Relaxed structures from a DFT study of La in place of Hf at the 180° domain wall on (010) in polar orthorhombic (Pca21) Hf0.5Zr0.5O2

They can include metastable forms and reference structures, such as a clean host or a free molecule. Learned potentials proposed many of the starting structures, and made any amorphous part.

The defect with the wall at one place (Hf35LaO144Zr36, charge -1), relaxed in r2SCAN+rVV10:
216
Lattice="5.0325 5.3034 0 -5.0325 5.3034 0 -0.0003 -0.0012 45.9899" pbc="T T T"
O 1.2 3.784 -0.004
O -1.293 4.175 0.03
O 3.74 4.175 0.03
O -3.837 6.37 0.026
O 1.195 6.37 0.026
O 1.2 9.088 -0.004
Hf 0.005 2.58 1.229
Hf 0.005 7.883 1.229
Zr -2.473 5.407 1.255
Zr 2.56 5.407 1.255
O 1.714 1.973 2.272
O -0.796 6.12 2.31
O 4.236 6.12 2.31
O 1.714 7.276 2.272
O -0.858 3.5 2.823
O -0.858 8.803 2.823
O -3.377 4.587 2.87
O 1.656 4.587 2.87
Zr -2.563 2.82 3.922
Zr 2.47 2.82 3.922
Hf -0.05 5.183 3.938
Hf -0.05 10.487 3.938
O -3.808 6.515 4.949
O 1.224 6.515 4.949
O -1.278 1.488 4.951
O -1.278 6.791 4.951
O 1.213 3.872 5.285
O -1.287 4.129 5.285
O 3.746 4.129 5.285
O 1.213 9.175 5.285
Hf -0.03 2.512 6.317
Zr -2.546 5.482 6.324
Zr 2.486 5.482 6.324
Hf -0.03 7.815 6.317
O 1.769 1.986 7.303
O -0.737 6.056 7.329
O 4.296 6.056 7.329
O 1.768 7.29 7.303
O -0.751 3.41 7.987
O -3.276 4.63 8.014
O 1.756 4.63 8.014
O -0.751 8.713 7.987
Zr -2.557 2.829 9.023
Zr 2.476 2.828 9.023
Hf -0.042 5.156 9.027
Hf -0.043 10.459 9.027
O -1.281 1.454 10.011
O -3.812 6.529 10.009
O 1.221 6.529 10.01
O -1.281 6.757 10.011
O 1.206 3.881 10.379
O -1.295 4.103 10.378
O 3.738 4.102 10.378
O 1.206 9.184 10.38
Hf -0.038 2.496 11.396
Zr -2.554 5.48 11.405
Zr 2.478 5.479 11.405
Hf -0.037 7.799 11.396
O 1.775 1.983 12.367
O -0.732 6.041 12.396
O 4.303 6.039 12.393
O 1.775 7.287 12.368
O -0.745 3.395 13.066
O -3.271 4.627 13.094
O 1.763 4.625 13.093
O -0.742 8.698 13.067
Zr -2.56 2.823 14.106
Zr 2.473 2.82 14.106
Hf -0.045 5.144 14.11
Hf -0.046 10.45 14.109
O -1.283 1.445 15.073
O -3.811 6.524 15.078
O 1.22 6.522 15.079
O -1.283 6.745 15.086
O -1.304 4.095 15.449
O 3.729 4.088 15.447
O 1.199 3.873 15.452
O 1.199 9.181 15.459
Hf -0.044 2.484 16.476
Zr -2.562 5.471 16.491
Zr 2.479 5.469 16.486
Hf -0.042 7.79 16.474
O 1.766 1.977 17.444
O 4.317 6.015 17.439
O 1.773 7.278 17.434
O -0.74 6.04 17.48
O -0.762 3.402 18.124
O -0.741 8.692 18.137
O -3.268 4.637 18.187
O 1.75 4.617 18.166
Zr -2.582 2.812 19.181
Zr 2.486 2.801 19.187
Hf -0.052 5.12 19.183
Hf -0.058 10.457 19.202
O -1.293 1.445 20.041
O -3.82 6.522 20.21
O 1.2 6.511 20.16
O -1.293 6.719 20.183
O 1.201 3.835 20.519
O 3.714 4.077 20.496
O -1.292 4.05 20.552
O 1.191 9.162 20.552
Hf -0.064 2.473 21.549
Zr -2.537 5.436 21.585
Zr 2.419 5.436 21.552
Hf -0.043 7.768 21.58
O 4.153 6.071 22.351
O -0.747 5.978 22.577
O 1.675 7.184 22.639
O 1.635 1.788 22.733
O -3.035 4.445 23.222
O 1.759 4.564 23.239
O -0.855 8.608 23.166
O -0.651 3.229 23.342
Zr -2.477 2.721 24.328
Zr 2.556 2.773 24.337
Hf 0.03 5.19 24.305
La -4.947 5.383 24.261
O 1.204 3.816 25.54
O 1.265 6.426 25.469
O -1.193 6.793 25.461
O 3.695 4.143 25.63
O -1.267 4.223 25.585
O 1.294 9.004 25.636
O -1.329 1.561 25.759
O -3.691 6.648 25.86
Hf -0.033 2.781 26.826
Zr -2.602 5.178 26.849
Zr 2.422 5.248 26.788
Hf -0.118 8.049 26.767
O -1.758 3.39 27.918
O 0.731 4.549 27.888
O -1.784 8.651 27.896
O 0.703 9.853 27.892
O 0.762 7.154 28.394
O 0.692 1.899 28.541
O 3.242 6.015 28.515
O -1.758 6.052 28.479
Hf -0.049 0.153 29.516
Hf -0.038 5.454 29.505
Zr -2.567 7.817 29.512
Zr 2.478 7.799 29.491
O 1.208 3.858 30.568
O -1.287 4.113 30.568
O 3.738 4.109 30.577
O 1.207 9.146 30.555
O -1.325 1.452 30.918
O -3.852 6.496 30.932
O 1.174 6.502 30.889
O -1.318 6.757 30.898
Hf -0.053 2.808 31.894
Zr -2.57 5.141 31.896
Zr 2.456 5.15 31.899
Hf -0.055 8.113 31.891
O -1.849 3.334 32.921
O 0.657 4.557 32.949
O -1.851 8.64 32.92
O 0.658 9.856 32.949
O 0.638 1.915 33.612
O -1.861 5.981 33.631
O 3.17 5.977 33.638
O 0.648 7.211 33.599
Hf -0.057 0.156 34.604
Hf -0.059 5.461 34.605
Zr -2.576 7.784 34.594
Zr 2.459 7.783 34.595
O 1.2 3.853 35.633
O -1.3 4.079 35.631
O 3.732 4.079 35.632
O 1.2 9.155 35.633
O -1.321 1.43 35.999
O -3.851 6.5 35.998
O 1.18 6.501 35.995
O -1.321 6.735 35.996
Hf -0.055 2.8 36.975
Zr -2.573 5.13 36.979
Zr 2.459 5.13 36.979
Hf -0.055 8.104 36.975
O -1.851 3.329 37.997
O 0.656 4.545 38.024
O -1.851 8.633 37.997
O 0.656 9.848 38.024
O 0.637 1.901 38.68
O -1.868 5.971 38.705
O 3.164 5.971 38.706
O 0.638 7.205 38.679
Hf -0.07 0.142 39.685
Hf -0.07 5.445 39.685
Zr -2.587 7.778 39.677
Zr 2.445 7.778 39.677
O 1.19 3.827 40.726
O -1.31 4.086 40.725
O 3.723 4.086 40.726
O 1.19 9.13 40.726
O -1.328 1.444 41.06
O -3.858 6.467 41.058
O 1.174 6.467 41.058
O -1.328 6.747 41.06
Hf -0.051 2.773 42.064
Zr -2.57 5.138 42.08
Zr 2.462 5.138 42.08
Hf -0.051 8.077 42.064
O -1.749 3.374 43.143
O -1.75 8.677 43.143
O 0.765 4.451 43.192
O 0.765 9.755 43.192
O 0.693 1.835 43.697
O -1.817 5.986 43.736
O 3.215 5.986 43.736
O 0.693 7.138 43.697
Zr 2.365 2.551 44.745
Zr 2.365 7.854 44.745
Hf -0.111 5.377 44.773
Hf 4.922 5.377 44.773
O -1.306 1.588 45.982
O -1.306 6.892 45.982

The defect with the wall at one place (Hf35LaO144Zr36, charge -1), relaxed in r2SCAN+rVV10:
216
Lattice="5.0325 5.3034 0 -5.0325 5.3034 0 -0.0003 -0.0012 45.9899" pbc="T T T"
O -1.28 4.177 0.044
O 3.752 4.177 0.044
O -3.836 6.371 0.03
O 1.196 6.371 0.03
Hf 0.004 2.588 1.225
Hf 0.004 7.892 1.225
Zr -2.466 5.415 1.254
Zr 2.567 5.415 1.254
O 1.717 1.989 2.27
O -0.795 6.135 2.311
O 4.238 6.135 2.311
O 1.717 7.292 2.27
O -0.854 3.512 2.825
O -0.854 8.816 2.825
O -3.373 4.605 2.872
O 1.659 4.605 2.872
Zr -2.563 2.836 3.918
Zr 2.469 2.836 3.918
Hf -0.05 5.198 3.937
Hf -0.05 10.501 3.937
O -3.812 6.533 4.95
O 1.22 6.534 4.95
O -1.282 1.504 4.952
O -1.282 6.807 4.952
O 1.212 3.889 5.286
O -1.288 4.146 5.287
O 3.745 4.146 5.287
O 1.212 9.192 5.286
Hf -0.035 2.531 6.314
Zr -2.55 5.501 6.321
Zr 2.483 5.501 6.321
Hf -0.035 7.835 6.314
O 1.764 2.006 7.303
O -0.742 6.076 7.329
O 4.29 6.076 7.329
O 1.764 7.309 7.303
O -0.755 3.43 7.988
O -3.282 4.653 8.015
O 1.751 4.653 8.015
O -0.755 8.733 7.988
Zr -2.565 2.852 9.019
Zr 2.468 2.852 9.019
Hf -0.05 5.177 9.024
Hf -0.05 10.481 9.024
O -1.292 1.477 10.01
O -3.823 6.554 10.009
O 1.21 6.554 10.01
O -1.292 6.78 10.011
O 1.198 3.905 10.379
O -1.303 4.127 10.378
O 3.729 4.126 10.379
O 1.198 9.209 10.38
Hf -0.049 2.522 11.392
Zr -2.565 5.505 11.4
Zr 2.468 5.505 11.4
Hf -0.049 7.825 11.393
O 1.764 2.01 12.365
O -0.744 6.068 12.395
O 4.291 6.066 12.391
O 1.764 7.313 12.367
O -0.756 3.422 13.066
O -3.284 4.656 13.094
O 1.75 4.655 13.093
O -0.753 8.724 13.068
Zr -2.577 2.854 14.102
Zr 2.457 2.85 14.102
Hf -0.06 5.173 14.107
Hf -0.061 10.478 14.105
O -1.302 1.473 15.071
O -3.83 6.556 15.074
O 1.201 6.556 15.077
O -1.301 6.775 15.083
O -1.32 4.124 15.45
O 3.713 4.118 15.449
O 1.183 3.907 15.453
O 1.183 9.214 15.459
Hf -0.061 2.515 16.471
Zr -2.58 5.506 16.485
Zr 2.462 5.505 16.48
Hf -0.061 7.823 16.47
O 1.759 2.017 17.432
O 4.304 6.045 17.433
O 1.761 7.316 17.427
O -0.753 6.07 17.472
O -0.774 3.431 18.126
O -0.754 8.722 18.144
O -3.287 4.675 18.188
O 1.735 4.655 18.17
Zr 2.454 2.848 19.184
Zr -2.61 2.858 19.178
Hf -0.077 5.155 19.177
Hf -0.087 10.489 19.201
O -1.333 1.468 20.029
O 1.17 6.566 20.139
O 1.183 1.277 20.175
O -1.325 6.748 20.169
O 1.176 3.898 20.534
O -1.321 4.077 20.541
O 3.686 4.101 20.507
O 1.167 9.227 20.568
Hf -0.084 2.504 21.532
Zr 2.395 5.5 21.543
Zr -2.551 5.497 21.562
Hf -0.064 7.793 21.563
O 4.176 6.077 22.305
O -0.685 5.968 22.509
O 1.725 7.282 22.576
O 1.656 1.871 22.654
O -0.856 8.572 23.197
O -0.632 3.286 23.344
O -3 4.555 23.266
O 1.805 4.636 23.305
La 5.016 5.287 24.228
Zr -2.522 2.833 24.323
Zr 2.463 2.838 24.34
Hf -0.03 5.167 24.294
O 1.233 6.528 25.339
O -1.233 6.748 25.3
O -1.329 1.589 25.54
O -3.703 6.676 25.547
O 1.193 3.936 25.689
O -1.257 4.183 25.681
O 3.682 4.025 25.81
O 1.302 9.129 25.762
Zr 2.469 5.493 26.742
Hf -0.047 7.845 26.68
Hf -0.01 2.594 26.767
Zr -2.518 5.465 26.76
O -0.906 6.218 27.885
O 4.099 6.213 27.948
O 1.582 7.189 27.863
O 1.556 1.874 27.982
O -0.816 3.545 28.352
O -3.285 4.602 28.417
O 1.704 4.589 28.376
O -0.74 8.804 28.375
Zr -2.429 2.735 29.385
Hf -4.959 5.261 29.421
Hf 0.046 5.252 29.43
Zr -2.382 8.077 29.39
O -1.313 1.542 30.706
O 1.285 3.713 30.657
O -1.212 4.238 30.705
O 3.825 4.257 30.705
O 1.19 6.415 30.732
O -1.298 6.827 30.683
O 1.287 9 30.674
O -3.862 6.406 30.804
Hf -0.042 2.717 31.876
Zr -2.605 5.177 31.909
Zr 2.429 5.198 31.9
Hf -0.053 8.026 31.881
O -1.766 8.624 32.947
O -1.755 3.321 32.961
O 0.754 4.476 32.99
O 0.752 9.768 33.005
O 0.761 1.815 33.538
O 0.774 7.107 33.512
O -1.741 5.999 33.563
O 3.291 5.993 33.567
Hf -0.019 0.11 34.594
Hf -0.019 5.408 34.588
Zr -2.542 7.776 34.571
Zr 2.494 7.775 34.572
O 1.225 3.804 35.644
O -1.275 4.075 35.641
O 3.756 4.074 35.639
O 1.226 9.104 35.646
O -1.3 1.421 35.977
O -3.831 6.458 35.981
O 1.199 6.456 35.972
O -1.3 6.724 35.972
Hf -0.036 2.769 36.973
Zr -2.553 5.11 36.978
Zr 2.478 5.112 36.976
Hf -0.037 8.072 36.972
O -1.818 3.311 38.004
O 0.687 4.516 38.03
O -1.82 8.614 38.002
O 0.687 9.818 38.031
O 0.669 1.872 38.672
O -1.836 5.956 38.696
O 3.195 5.955 38.697
O 0.67 7.174 38.669
Hf -0.05 0.118 39.68
Hf -0.05 5.421 39.68
Zr -2.568 7.761 39.672
Zr 2.464 7.76 39.672
O 1.208 3.805 40.729
O -1.292 4.071 40.729
O 3.74 4.071 40.728
O 1.208 9.108 40.729
O -1.313 1.428 41.058
O -3.844 6.446 41.056
O 1.189 6.446 41.056
O -1.313 6.732 41.057
Hf -0.037 2.756 42.06
Zr -2.555 5.122 42.08
Zr 2.477 5.122 42.08
Hf -0.037 8.059 42.06
O -1.73 3.36 43.147
O -1.73 8.664 43.146
O 0.784 4.431 43.198
O 0.783 9.734 43.198
O 0.705 1.815 43.693
O -1.806 5.971 43.737
O 3.226 5.971 43.737
O 0.705 7.118 43.693
Zr 2.367 2.544 44.739
Zr 2.367 7.847 44.739
Hf -0.099 5.367 44.771
Hf 4.933 5.367 44.772
O -1.303 1.59 45.978
O 1.209 3.783 45.98
O -1.303 6.893 45.978
O 1.209 9.086 45.98
